Relaxed point defects in CaGa2O4 (Pnma)

Each is one defect in a periodic cell, named by the atoms that it adds and removes. Nearby atoms may have rearranged, and its site needn't be the most stable one. Unless it was free, the lattice is the bulk crystal's, which may come from another functional.

O in place of one Ga atom (Ca16Ga31O65, charge -2, atomic moments summing to 0.9 μB), loosely relaxed in r2SCAN:
112
Lattice="-9.1143 -5.9678 0 9.1143 -5.9678 0 0 -5.9678 10.5643" pbc="T T T"
O 1.064 -9.694 0.216
O -8.056 -6.715 0.206
O 1.057 -6.703 0.202
O 1.051 -3.739 0.199
O 3.801 -6.704 0.747
O 3.807 -3.744 0.748
O 3.79 -9.69 0.772
O -5.317 -6.714 0.768
Ga -0.775 -9.714 1.069
Ga -0.762 -6.715 1.092
Ga 8.337 -6.696 1.065
Ga -0.769 -3.723 1.09
Ga -3.965 -8.206 1.174
Ga 5.14 -8.202 1.171
Ga -4.059 -5.218 1.194
Ga 5.173 -5.221 1.204
Ca -6.896 -8.225 1.556
Ca 2.213 -8.192 1.603
Ca 2.206 -5.223 1.638
O -2.702 -9.687 1.653
O -2.704 -6.698 1.671
O 6.407 -6.721 1.651
O -2.708 -3.736 1.676
Ca 1.961 -11.19 1.97
O -0.355 -11.191 2.167
O -0.257 -8.203 2.253
O -0.253 -5.217 2.254
O -0.271 -2.233 2.258
O -4.696 -8.246 2.988
O 4.4 -8.164 2.992
O -4.792 -5.217 3.013
O 4.315 -5.219 2.978
O -7.072 -6.997 3.399
O 2.014 -9.46 3.489
Ca -2.347 -8.187 3.622
Ca 6.771 -8.201 3.619
O 1.873 -6.677 3.567
Ca -2.342 -5.213 3.625
O 1.871 -3.771 3.57
Ca -2.028 -11.176 3.726
Ga 0.615 -8.302 4.085
Ga -8.48 -8.122 4.081
Ga -5.321 -6.751 4.136
Ga 0.601 -5.224 4.084
Ga -5.294 -9.707 4.153
Ga 3.794 -9.653 4.153
Ga 3.822 -6.694 4.157
O -0.737 -6.676 4.507
O -0.734 -3.745 4.506
O -0.789 -12.837 4.626
O -0.814 -9.506 4.592
O 1.103 -11.544 4.995
O 5.627 -9.688 5.043
O -3.496 -6.705 5.042
O -3.478 -9.705 5.053
O 5.649 -6.695 5.053
O -5.622 -11.185 5.51
O 3.473 -11.165 5.515
O -5.62 -8.216 5.514
O 3.507 -8.167 5.526
O 0.764 -5.215 6.047
O 0.763 -14.2 6.072
O 0.776 -8.166 6.064
O 0.699 -11.113 6.27
Ga -3.804 -11.185 6.357
Ga 5.294 -11.184 6.357
Ga 8.55 -9.718 6.436
Ga -0.653 -9.594 6.441
Ga -3.818 -8.208 6.364
Ga 5.302 -8.192 6.369
Ga -0.567 -6.693 6.433
Ga -0.674 -12.782 6.499
Ca 2.345 -12.688 6.887
Ca -6.758 -9.697 6.91
Ca 2.381 -9.639 6.929
Ca 2.354 -6.688 6.911
O -1.898 -14.212 7.022
O -1.867 -11.192 6.978
O -1.893 -8.166 7.012
O -1.87 -5.218 6.959
O -4.316 -12.673 7.577
O 4.777 -12.675 7.555
O -4.32 -9.696 7.572
O 4.784 -9.695 7.563
O 0.246 -15.668 8.263
O 0.204 -12.697 8.27
O 0.216 -9.686 8.257
O 0.245 -6.707 8.257
O -6.425 -11.185 8.845
O 2.674 -11.187 8.84
O 2.684 -14.166 8.853
Ca -2.238 -9.699 8.923
Ca 6.896 -9.702 8.904
O 2.688 -8.205 8.865
Ca -2.224 -6.708 8.899
Ca -2.248 -12.676 8.951
Ga -5.169 -12.671 9.398
Ga 3.96 -12.674 9.378
Ga 0.725 -11.186 9.448
Ga -5.169 -9.697 9.397
Ga 3.971 -9.707 9.386
Ga 0.722 -8.193 9.445
Ga 0.733 -14.186 9.456
Ga -8.358 -11.188 9.48
O -3.827 -14.174 9.791
O -3.839 -11.182 9.805
O 5.289 -11.19 9.788
O -3.829 -8.204 9.787
O 8.018 -11.191 10.222
O -1.093 -14.172 10.306
O -1.093 -11.187 10.306
O -1.096 -8.208 10.3

O in place of one Ga atom (Ca16Ga31O65, charge -4, atomic moments summing to 0.9 μB), loosely relaxed in r2SCAN:
112
Lattice="-9.1143 -5.9678 0 9.1143 -5.9678 0 0 -5.9678 10.5643" pbc="T T T"
O 1.111 -9.727 0.219
O -7.962 -6.658 0.222
O 1.09 -6.939 0.323
O 1.095 -3.527 0.282
O 3.871 -9.686 0.737
O 3.854 -6.708 0.732
O 3.858 -3.724 0.74
O -5.261 -6.734 0.751
O -2.383 -3.212 0.773
Ga 8.399 -6.734 1.024
Ga -0.715 -9.716 1.073
Ga 5.167 -8.166 1.095
Ga -0.692 -6.735 1.069
Ga -0.604 -3.812 1.051
Ga -3.93 -8.224 1.169
Ga -3.937 -5.275 1.239
Ca 2.118 -5.235 1.224
Ga 5.169 -5.217 1.177
Ca 2.22 -11.192 1.619
Ca -6.87 -8.184 1.647
O -2.673 -9.719 1.713
Ca 2.256 -8.243 1.651
O -2.692 -6.814 1.749
O 6.439 -6.665 1.701
O -0.231 -11.214 2.276
O -0.261 -8.259 2.309
O -0.149 -5.254 2.303
O -0.258 -2.241 2.267
O -3.031 -4.114 2.372
O -4.805 -8.236 2.999
O 4.307 -8.208 2.972
O -5.043 -5.325 3.028
O 4.35 -5.237 2.984
O 1.9 -3.74 3.541
O 1.819 -12.727 3.593
Ca -2.331 -11.234 3.623
O 1.851 -9.722 3.579
Ca -2.334 -8.253 3.625
Ca 6.757 -8.288 3.569
O 1.906 -6.747 3.557
Ca -2.226 -5.345 3.85
Ga 0.709 -5.242 4.041
Ga 0.581 -11.224 4.099
Ga -5.303 -9.729 4.147
Ga -8.541 -8.234 4.066
Ga 0.614 -8.245 4.084
Ga 3.819 -6.735 4.142
Ga 3.816 -9.746 4.17
Ga -5.361 -6.758 4.228
O -0.762 -12.717 4.516
O -0.746 -9.735 4.531
O -0.675 -6.788 4.512
O -0.711 -3.752 4.497
O -3.475 -9.725 5.021
O -3.509 -6.763 5.029
O 5.64 -6.747 5.013
O 5.615 -9.749 5.052
O -5.606 -11.211 5.495
O -5.632 -8.232 5.53
O 3.504 -8.246 5.508
O 3.454 -11.215 5.575
O 0.786 -14.229 5.984
O 0.743 -11.223 6.022
O 0.818 -8.209 5.994
O 0.811 -5.233 5.979
Ga -3.77 -11.208 6.366
Ga 5.272 -11.199 6.378
Ga 8.582 -9.714 6.433
Ga -3.787 -8.224 6.367
Ga 5.329 -8.229 6.351
Ga -0.5 -6.746 6.442
Ga -0.585 -12.728 6.455
Ga -0.582 -9.707 6.479
O -1.869 -14.228 6.909
Ca -6.741 -9.708 6.92
O -1.856 -8.183 6.911
Ca 2.405 -6.739 6.902
O -1.816 -5.241 6.891
Ca 2.266 -12.672 7.032
O -1.867 -11.21 6.953
Ca 2.29 -9.75 7.016
O -4.282 -12.695 7.536
O 4.851 -12.685 7.516
O -4.288 -9.721 7.532
O 4.879 -9.692 7.561
O 0.275 -15.694 8.249
O 0.169 -12.841 8.174
O 0.202 -9.582 8.172
O 0.37 -6.662 8.195
O 2.712 -14.192 8.82
O -6.357 -11.186 8.835
O 2.902 -11.187 8.827
O 2.765 -8.202 8.835
Ca -2.189 -6.672 8.825
Ca -2.067 -12.643 8.948
Ca 6.959 -9.682 8.884
Ca -2.059 -9.696 9.045
Ga 4.004 -12.653 9.332
Ga 0.765 -14.107 9.446
Ga -5.073 -12.679 9.368
Ga -5.077 -9.692 9.358
Ga 4.035 -9.719 9.356
Ga 0.803 -8.257 9.392
Ga -8.311 -11.19 9.453
O -3.852 -8.132 9.659
O -3.761 -14.17 9.781
O -3.795 -11.209 9.801
O 5.408 -11.17 9.812
O -0.95 -7.967 10.108
O -1.084 -14.233 10.33
O 8.079 -11.169 10.298
O -1.144 -11.27 10.475

Ca in place of one O atom (Ca17Ga32O63, charge +2), loosely relaxed in r2SCAN:
112
Lattice="-9.1143 -5.9678 0 9.1143 -5.9678 0 0 -5.9678 10.5643" pbc="T T T"
O 1.087 -9.676 0.221
O -8.028 -6.732 0.221
O 0.986 -6.647 0.209
O 0.994 -3.816 0.189
O 3.808 -9.685 0.746
O -5.311 -6.741 0.741
O 3.822 -6.735 0.721
O 3.806 -3.756 0.75
Ga -0.735 -9.7 1.095
Ga -0.812 -6.739 1.13
Ga 8.382 -6.715 1.097
Ga -0.806 -3.71 1.13
Ga -3.989 -8.225 1.163
Ga 5.145 -8.219 1.186
Ga -3.989 -5.235 1.153
Ga 5.199 -5.227 1.168
Ca 2.213 -11.194 1.632
Ca -6.909 -8.211 1.625
Ca 2.207 -8.213 1.632
O -2.689 -9.698 1.678
O -2.722 -6.731 1.689
O 6.429 -6.723 1.687
O -2.713 -3.728 1.7
Ca 2.141 -5.224 2.139
O -0.224 -11.19 2.27
O -0.227 -8.202 2.278
O -0.264 -5.223 2.299
O -0.218 -2.248 2.278
O -4.813 -8.227 2.973
O 4.298 -8.19 2.973
O -4.813 -5.227 2.957
O 4.318 -5.23 2.996
O 1.872 -12.684 3.574
Ca -2.326 -11.19 3.627
O 1.87 -9.697 3.577
Ca -2.341 -8.212 3.612
Ca 6.785 -8.199 3.618
Ca -2.374 -5.223 3.598
O 1.842 -6.738 3.683
O 1.843 -3.708 3.68
Ga 0.604 -11.19 4.084
Ga -8.522 -8.186 4.113
Ga 0.584 -8.222 4.105
Ga -5.296 -6.715 4.149
Ga -5.27 -9.683 4.203
Ga 3.821 -9.702 4.15
Ga 3.846 -6.732 4.207
Ga 0.465 -5.219 4.208
O -0.733 -12.677 4.489
O -0.739 -9.701 4.487
O -0.764 -6.718 4.52
O -0.758 -3.719 4.527
O -3.457 -9.706 5.035
O 5.65 -9.694 4.964
O -3.469 -6.719 4.98
O 5.661 -6.704 5.032
O -5.609 -11.186 5.503
O 3.517 -11.186 5.5
O -5.601 -8.201 5.501
O 3.516 -8.207 5.5
O 0.749 -14.155 6.049
O 0.74 -11.186 6.037
O 0.735 -8.21 6.042
O 0.738 -5.215 6.083
Ga 5.379 -11.189 6.295
Ga -3.764 -8.224 6.317
Ga 5.361 -8.181 6.311
Ga -0.599 -12.676 6.418
Ga -3.811 -11.187 6.38
Ga -0.612 -9.695 6.412
Ga 8.531 -9.677 6.465
Ga -0.587 -6.725 6.456
Ca 2.365 -12.683 6.849
Ca 2.343 -9.676 6.831
Ca -6.763 -9.689 6.887
Ca 2.347 -6.708 6.879
O -1.834 -14.146 6.954
O -1.861 -11.189 6.984
O -1.85 -8.221 6.951
O -1.828 -5.223 6.954
O 4.99 -9.668 7.448
O -4.322 -12.686 7.549
O 4.937 -12.705 7.471
O -4.326 -9.687 7.555
O 0.247 -15.648 8.277
O 0.223 -12.676 8.26
O 0.195 -9.685 8.251
O 0.237 -6.714 8.271
O 2.714 -14.149 8.844
O -6.448 -11.177 8.842
O 2.676 -8.158 8.808
Ca -2.312 -12.72 8.876
Ca -2.299 -9.679 8.867
Ca 6.99 -9.713 8.913
Ca -2.09 -6.711 8.908
Ga 4.161 -9.588 9.117
Ga 4.246 -12.843 9.196
Ga -5.198 -12.662 9.368
Ga 0.209 -11.176 9.36
Ga -5.187 -9.732 9.376
Ga 0.749 -8.186 9.446
Ga 0.743 -14.181 9.46
Ga -8.348 -11.186 9.454
O -3.801 -14.188 9.776
O -3.873 -11.199 9.772
O 5.371 -11.227 9.79
O -3.75 -8.243 9.8
O -1.075 -14.158 10.322
Ca 2.582 -11.213 10.305
O 8.079 -11.19 10.33
O -1.061 -8.229 10.326
O -1.299 -11.194 10.373

Ca in place of one O atom (Ca17Ga32O63, charge +4), loosely relaxed in r2SCAN:
112
Lattice="-9.1143 -5.9678 0 9.1143 -5.9678 0 0 -5.9678 10.5643" pbc="T T T"
O 1.063 -6.712 0.235
O 1.063 -3.733 0.235
O 1.081 -9.698 0.254
O -8.034 -6.714 0.254
O 3.84 -6.687 0.73
O 3.84 -3.757 0.73
O 3.869 -9.701 0.81
O -5.246 -6.711 0.81
Ga -0.736 -9.699 1.107
Ga -3.891 -8.244 1.097
Ga 5.223 -8.168 1.097
Ga -0.738 -6.712 1.131
Ga 8.377 -6.713 1.107
Ga -3.923 -5.222 1.135
Ga 5.16 -5.222 1.145
Ga -0.737 -3.732 1.131
Ca 2.214 -11.19 1.629
Ca -6.884 -8.232 1.579
Ca 2.229 -8.18 1.579
Ca 2.226 -5.222 1.63
O -2.66 -9.716 1.664
O -2.701 -6.715 1.733
O 6.454 -6.696 1.664
O -2.701 -3.73 1.732
O -0.235 -11.19 2.284
O -0.206 -8.222 2.322
O -0.223 -5.222 2.31
O -0.205 -2.222 2.322
O -4.699 -8.402 2.885
O 4.415 -8.013 2.885
O 4.322 -5.222 2.988
O -4.88 -5.223 3.126
O 1.959 -12.656 3.649
Ca -2.443 -11.191 3.63
O 1.958 -9.726 3.648
Ca -2.274 -8.232 3.635
Ca 6.84 -8.182 3.635
O 1.884 -6.719 3.598
Ca -2.288 -5.223 3.617
O 1.884 -3.726 3.598
Ga 4.016 -9.411 3.891
Ga -5.097 -7.002 3.89
Ga 0.394 -11.191 4.048
Ga -8.482 -8.229 4.117
Ga 0.631 -8.184 4.117
Ga 0.599 -5.222 4.113
Ga -5.323 -9.765 4.189
Ga 3.792 -6.648 4.188
O -0.739 -12.659 4.55
O -0.747 -6.718 4.541
O -0.747 -3.727 4.541
O -0.74 -9.723 4.55
O 5.539 -9.793 5.036
O -3.575 -6.622 5.035
O -3.508 -9.676 5.055
O 5.607 -6.739 5.055
Ca 2.858 -11.191 5.178
O 3.467 -8.297 5.449
O -5.647 -8.116 5.449
O -5.635 -11.19 5.523
O 0.93 -11.19 6.029
O 0.731 -14.17 6.06
O 0.731 -8.211 6.061
O 0.755 -5.223 6.057
Ga -3.805 -11.19 6.399
Ga -3.849 -8.211 6.388
Ga 5.264 -8.205 6.389
Ga -0.65 -12.725 6.478
Ga 5.546 -11.192 6.481
Ga -0.647 -9.659 6.479
Ga 8.563 -9.69 6.476
Ga -0.551 -6.726 6.476
Ca -6.756 -9.729 6.923
Ca 2.358 -6.684 6.923
O -1.91 -14.213 6.965
O -1.841 -11.191 6.95
O -1.909 -8.17 6.965
O -1.804 -5.224 7.04
Ca 2.193 -12.88 7.242
Ca 2.193 -9.501 7.241
O 4.646 -12.611 7.457
O 4.647 -9.771 7.457
O -4.354 -12.692 7.556
O -4.354 -9.69 7.556
O 0.251 -15.653 8.289
O 0.171 -12.69 8.295
O 0.172 -9.691 8.296
O 0.251 -6.728 8.289
Ca -2.219 -12.681 8.94
O -6.422 -11.19 8.884
O 2.647 -11.19 8.862
Ca -2.218 -9.701 8.94
O 2.69 -14.201 8.955
Ca 6.958 -9.69 8.969
O 2.691 -8.181 8.955
Ca -2.155 -6.724 8.969
Ga -5.153 -12.67 9.402
Ga 3.991 -12.657 9.389
Ga -5.154 -9.708 9.402
Ga 3.992 -9.724 9.39
Ga 0.71 -14.197 9.525
Ga -8.353 -11.191 9.472
Ga 0.697 -11.191 9.512
Ga 0.711 -8.185 9.526
O -3.811 -14.191 9.738
O 5.323 -11.191 9.729
O -3.811 -8.189 9.738
O -3.818 -11.19 9.773
O 8.069 -11.191 10.338
O -1.088 -14.166 10.376
O -1.098 -11.191 10.372
O -1.088 -8.215 10.376

Ca in place of one O atom (Ca17Ga32O63, charge -2), relaxed in r2SCAN:
112
Lattice="-9.1143 -5.9678 0 9.1143 -5.9678 0 0 -5.9678 10.5643" pbc="T T T"
O 1.078 -9.72 0.269
O 1.09 -6.851 0.333
O -8.036 -6.695 0.269
O 1.092 -3.595 0.335
O 3.805 -9.688 0.758
O -5.309 -6.725 0.758
O 3.832 -6.676 1.023
O 3.831 -3.771 1.023
Ga -0.735 -9.699 1.129
Ga -0.699 -6.711 1.054
Ga 8.379 -6.712 1.129
Ga -3.985 -5.223 1.143
Ga -0.697 -3.732 1.055
Ga -4.001 -8.254 1.167
Ga 5.115 -8.16 1.167
Ga 5.174 -5.223 1.204
Ca 2.209 -11.191 1.649
Ca -6.879 -8.186 1.674
Ca 2.235 -8.227 1.673
O -2.695 -6.712 1.653
O -2.695 -3.733 1.653
O -2.662 -9.691 1.754
O 6.453 -6.722 1.755
Ca 2.233 -5.222 2.136
O -0.218 -11.19 2.323
O -0.239 -8.203 2.323
O -0.211 -5.222 2.292
O -0.239 -2.241 2.324
O -4.787 -8.179 3.035
O 4.327 -8.234 3.035
O -4.841 -5.223 2.964
O 4.37 -5.222 3.127
Ca -2.354 -5.222 3.54
O 1.864 -12.673 3.618
Ca -2.338 -11.19 3.646
O 1.865 -9.706 3.617
Ca -2.336 -8.191 3.594
Ca 6.778 -8.221 3.595
O 1.865 -6.735 3.709
O 1.865 -3.709 3.709
Ga 0.594 -11.189 4.124
Ga -8.533 -8.199 4.111
Ga 0.58 -8.211 4.11
Ga -5.253 -9.668 4.229
Ga 3.812 -9.717 4.193
Ga -5.303 -6.696 4.196
Ga 3.861 -6.744 4.229
Ga 0.483 -5.222 4.186
O -0.75 -12.679 4.501
O -0.75 -9.701 4.5
O -0.763 -6.704 4.515
O -0.762 -3.741 4.515
O 5.65 -9.724 4.923
O -3.464 -6.688 4.923
O -3.445 -9.692 5.046
O 5.668 -6.719 5.046
O -5.597 -8.185 5.545
O 3.517 -8.227 5.544
O -5.594 -11.19 5.554
O 3.5 -11.19 5.555
O 0.741 -14.189 6.026
O 0.742 -8.19 6.025
O 0.696 -11.19 6.079
O 0.745 -5.223 6.066
Ga 5.421 -11.189 6.274
Ga -3.75 -8.217 6.318
Ga 5.362 -8.192 6.319
Ga -0.667 -12.718 6.414
Ga -3.809 -11.188 6.42
Ga -0.666 -9.661 6.414
Ga 8.517 -9.693 6.475
Ga -0.596 -6.718 6.474
O -1.873 -14.187 6.868
Ca -6.787 -9.715 6.879
O -1.872 -8.192 6.868
Ca 2.328 -6.697 6.88
O -1.803 -5.222 6.92
Ca 2.289 -12.701 6.964
O -1.893 -11.19 6.968
Ca 2.289 -9.681 6.961
O 5.122 -12.692 7.431
O 5.12 -9.687 7.431
O -4.298 -12.698 7.564
O -4.298 -9.68 7.564
O -0.054 -12.9 8.223
O -0.053 -9.483 8.223
O 0.16 -15.705 8.297
O 0.162 -6.678 8.297
O 2.531 -14.435 8.729
O 2.533 -7.946 8.729
Ca -2.276 -12.709 8.946
O -6.436 -11.191 8.86
Ga 0.535 -11.192 8.913
Ca -2.276 -9.674 8.946
Ca -2.138 -6.703 8.95
Ca 6.973 -9.714 8.95
Ga 4.116 -12.7 9.051
Ga 4.11 -9.677 9.05
Ga -5.218 -12.688 9.367
Ga -5.218 -9.692 9.367
Ga 0.752 -14.208 9.483
Ga -8.353 -11.192 9.474
Ga 0.753 -8.177 9.484
O -3.835 -14.184 9.789
O -3.854 -11.191 9.777
O -3.834 -8.198 9.79
O 5.492 -11.195 9.894
O -1.055 -11.191 10.281
Ca 2.586 -11.193 10.326
O -1.092 -14.2 10.373
O 8.084 -11.191 10.383
O -1.091 -8.183 10.374

Ca in place of one O atom (Ca17Ga32O63, charge +3, atomic moments summing to 0.5 μB), loosely relaxed in r2SCAN:
112
Lattice="-9.1143 -5.9678 0 9.1143 -5.9678 0 0 -5.9678 10.5643" pbc="T T T"
O 1.087 -9.682 0.214
O -8.027 -6.73 0.214
O 1.019 -6.615 0.19
O 1.025 -3.842 0.177
O 3.811 -9.685 0.748
O -5.305 -6.733 0.747
O 3.811 -6.735 0.675
O 3.801 -3.728 0.668
Ga -0.736 -9.698 1.095
Ga -0.808 -6.736 1.139
Ga 8.38 -6.717 1.097
Ga -0.809 -3.713 1.142
Ga -3.963 -8.187 1.207
Ga 5.155 -8.236 1.215
Ga -3.975 -5.228 1.175
Ga 5.182 -5.226 1.157
Ca 2.213 -11.192 1.638
Ca -6.91 -8.208 1.624
Ca 2.205 -8.21 1.628
O -2.704 -9.701 1.657
O -2.712 -6.721 1.723
O 6.414 -6.716 1.661
O -2.71 -3.73 1.727
Ca 2.124 -5.223 2.044
O -0.232 -11.191 2.262
O -0.224 -8.202 2.272
O -0.263 -5.223 2.292
O -0.219 -2.247 2.272
O -4.816 -8.23 2.969
O 4.298 -8.188 2.974
O -4.808 -5.225 2.97
O 4.298 -5.224 2.96
O 1.871 -12.686 3.575
Ca -2.335 -11.191 3.621
O 1.87 -9.697 3.576
Ca -2.334 -8.213 3.636
Ca 6.783 -8.201 3.639
O 1.842 -6.728 3.65
Ca -2.371 -5.223 3.629
O 1.843 -3.718 3.649
Ga 0.599 -11.191 4.079
Ga -8.522 -8.193 4.103
Ga 0.59 -8.219 4.099
Ga -5.287 -9.693 4.192
Ga 3.815 -9.701 4.154
Ga -5.3 -6.717 4.152
Ga 3.827 -6.722 4.193
Ga 0.491 -5.222 4.191
O -0.738 -12.679 4.483
O -0.74 -9.702 4.482
O -0.758 -6.719 4.518
O -0.756 -3.725 4.521
O -3.469 -9.711 5.035
O 5.638 -9.692 5.009
O -3.478 -6.723 5.011
O 5.646 -6.701 5.034
O -5.619 -11.189 5.498
O 3.511 -11.189 5.506
O -5.611 -8.212 5.493
O 3.504 -8.201 5.495
O 0.737 -14.163 6.044
O 0.737 -11.189 6.03
O 0.734 -8.212 6.041
O 0.733 -5.221 6.081
Ga 5.355 -11.189 6.322
Ga -3.78 -8.229 6.321
Ga 5.337 -8.182 6.321
Ga -0.603 -12.678 6.409
Ga -3.816 -11.19 6.372
Ga -0.608 -9.698 6.405
Ga -0.586 -6.727 6.45
Ga 8.529 -9.684 6.454
Ca 2.348 -12.703 6.814
Ca 2.343 -9.674 6.813
Ca -6.767 -9.696 6.886
Ca 2.346 -6.713 6.883
O -1.851 -14.158 6.961
O -1.86 -11.19 6.978
O -1.856 -8.218 6.959
O -1.847 -5.223 6.974
O 4.874 -12.709 7.503
O 4.889 -9.669 7.501
O -4.331 -12.689 7.564
O -4.332 -9.69 7.566
O 0.254 -15.649 8.275
O 0.239 -12.67 8.259
O 0.225 -9.699 8.252
O 0.252 -6.727 8.274
O -6.446 -11.186 8.844
O 2.722 -8.229 8.849
O 2.732 -14.129 8.859
Ca -2.284 -12.698 8.857
Ca -2.281 -9.689 8.852
Ca 7.021 -9.703 8.904
Ca -2.08 -6.713 8.903
Ga 4.282 -12.966 9.245
Ga 4.253 -9.427 9.231
Ga -5.182 -12.619 9.383
Ga 0.193 -11.181 9.385
Ga -5.177 -9.763 9.386
Ga 0.744 -14.177 9.464
Ga -8.354 -11.189 9.457
Ga 0.747 -8.201 9.459
O 5.23 -11.202 9.722
O -3.707 -14.111 9.83
O -3.86 -11.193 9.785
O -3.692 -8.284 9.837
Ca 2.625 -11.211 10.139
O -1.053 -14.144 10.323
O 8.05 -11.191 10.323
O -1.047 -8.242 10.326
O -1.312 -11.192 10.39

Ca in place of one O atom (Ca17Ga32O63, charge +1, atomic moments summing to 0.9 μB), loosely relaxed in r2SCAN:
112
Lattice="-9.1143 -5.9678 0 9.1143 -5.9678 0 0 -5.9678 10.5643" pbc="T T T"
O 1.076 -9.682 0.229
O -8.039 -6.73 0.228
O 1.019 -6.63 0.184
O 1.017 -3.811 0.183
O -5.319 -6.734 0.749
O 3.797 -9.687 0.75
O 3.806 -6.709 0.887
O 3.805 -3.754 0.919
Ga -0.736 -9.699 1.097
Ga -0.796 -6.736 1.115
Ga 8.378 -6.715 1.098
Ga -3.995 -5.228 1.15
Ga -0.793 -3.708 1.115
Ga -4.013 -8.245 1.167
Ga 5.109 -8.182 1.176
Ga 5.188 -5.225 1.187
Ca 2.207 -11.193 1.632
Ca -6.91 -8.215 1.635
Ca 2.206 -8.204 1.634
O -2.668 -9.695 1.692
O -2.72 -6.735 1.669
O 6.445 -6.722 1.697
O -2.718 -3.718 1.673
Ca 2.179 -5.228 2.128
O -0.217 -11.191 2.276
O -0.216 -8.195 2.275
O -0.253 -5.222 2.286
O -0.214 -2.251 2.277
O -4.794 -8.203 3.004
O 4.315 -8.21 3
O -4.816 -5.226 2.955
O 4.352 -5.229 3.056
O 1.874 -12.684 3.584
Ca -2.323 -11.191 3.626
O 1.873 -9.698 3.586
Ca -2.337 -8.209 3.594
Ca 6.784 -8.204 3.595
Ca -2.366 -5.223 3.569
O 1.848 -6.737 3.688
O 1.851 -3.711 3.685
Ga 0.605 -11.192 4.083
Ga -8.522 -8.194 4.112
Ga 0.587 -8.219 4.107
Ga -5.259 -9.679 4.207
Ga 3.83 -9.706 4.154
Ga -5.287 -6.71 4.156
Ga 3.855 -6.736 4.211
Ga 0.476 -5.221 4.196
O -0.731 -12.681 4.488
O -0.734 -9.701 4.487
O -0.761 -6.719 4.518
O -0.757 -3.724 4.522
O 5.665 -9.699 4.942
O -3.439 -9.705 5.036
O -3.451 -6.713 4.953
O 5.677 -6.705 5.034
O -5.601 -11.189 5.517
O 3.524 -11.189 5.51
O -5.595 -8.199 5.512
O 3.521 -8.213 5.511
O 0.746 -14.164 6.048
O 0.741 -11.192 6.034
O 0.735 -8.213 6.044
O 0.736 -5.221 6.076
Ga 5.403 -11.19 6.271
Ga -3.744 -8.23 6.305
Ga 5.378 -8.175 6.298
Ga -0.603 -12.68 6.42
Ga -3.807 -11.188 6.39
Ga -0.614 -9.702 6.419
Ga 8.522 -9.685 6.47
Ga -0.594 -6.727 6.465
Ca 2.349 -12.696 6.85
Ca 2.326 -9.678 6.826
Ca -6.769 -9.705 6.876
Ca 2.342 -6.702 6.869
O -1.824 -5.225 6.944
O -1.829 -14.144 6.951
O -1.859 -11.191 6.984
O -1.837 -8.234 6.951
O 5.017 -12.708 7.438
O 5.052 -9.665 7.425
O -4.31 -12.691 7.55
O -4.311 -9.688 7.553
O 0.203 -15.667 8.281
O 0.214 -12.688 8.252
O 0.205 -9.694 8.251
O 0.199 -6.71 8.278
O 2.639 -14.307 8.776
O -6.459 -11.187 8.84
O 2.623 -8.049 8.757
Ca -2.316 -12.722 8.884
Ca -2.311 -9.668 8.884
Ca 6.965 -9.72 8.938
Ca -2.136 -6.701 8.929
Ga 4.096 -9.563 9.032
Ga 4.133 -12.824 9.094
Ga 0.753 -14.195 9.445
Ga -5.217 -12.652 9.368
Ga 0.264 -11.192 9.38
Ga -5.212 -9.733 9.37
Ga 0.751 -8.183 9.44
Ga -8.361 -11.191 9.452
O -3.838 -14.193 9.772
O -3.879 -11.195 9.77
O 5.354 -11.211 9.823
O -3.818 -8.21 9.783
O -1.074 -14.154 10.321
Ca 2.709 -11.179 10.315
O 8.069 -11.192 10.341
O -1.072 -8.228 10.321
O -1.288 -11.192 10.364
